Relaxed structures from a DFT study of a stack of MoSe2, MoSe2 and WSe2 (bottom to top) in AbA CaC AcA stacking; sites lettered from the bottom, anions in capitals, strained to a common lattice

They can include metastable forms, forms that only their symmetry keeps from distorting, and reference structures, such as a clean host or a free molecule. Many lattices were held, and may come from another functional.

A free-standing sheet (2 Mo, 6 Se and 1 W atoms), relaxed in r2SCAN+rVV10:
9
Lattice="2.8601 -1.6513 0 2.8601 1.6513 0 0 0 31" pbc="T T F"
Se 0 0 7.258
Mo 1.907 0 8.919
Se 0 0 10.58
Se 3.813 0 13.83
Mo 0 0 15.491
Se 3.813 0 17.152
Se 0 0 20.41
W 3.813 0 22.078
Se 0 0 23.745

A free-standing sheet (2 Mo, 6 Se and 1 W atoms), relaxed in rev-vdW-DF2:
9
Lattice="2.8541 -1.6478 0 2.8541 1.6478 0 0 0 31" pbc="T T F"
Se 0 0 7.293
Mo 1.903 0 8.971
Se 0 0 10.65
Se 3.805 0 13.806
Mo 0 0 15.485
Se 3.805 0 17.165
Se 0 0 20.334
W 3.805 0 22.025
Se 0 0 23.712

A free-standing sheet (2 Mo, 6 Se and 1 W atoms), relaxed in optB86b-vdW:
9
Lattice="2.8518 -1.6465 0 2.8518 1.6465 0 0 0 31" pbc="T T F"
Se 0 0 7.28
Mo 1.901 0 8.959
Se 0 0 10.638
Se 3.802 0 13.805
Mo 0 0 15.486
Se 3.802 0 17.166
Se 0 0 20.346
W 3.802 0 22.037
Se 0 0 23.725

A free-standing sheet (2 Mo, 6 Se and 1 W atoms), relaxed in LDA:
9
Lattice="2.812 -1.6235 0 2.812 1.6235 0 0 0 31" pbc="T T F"
Se 0 0 7.452
Mo 1.875 0 9.113
Se 0 0 10.776
Se 3.749 0 13.82
Mo 0 0 15.484
Se 3.749 0 17.147
Se 0 0 20.204
W 3.749 0 21.88
Se 0 0 23.553
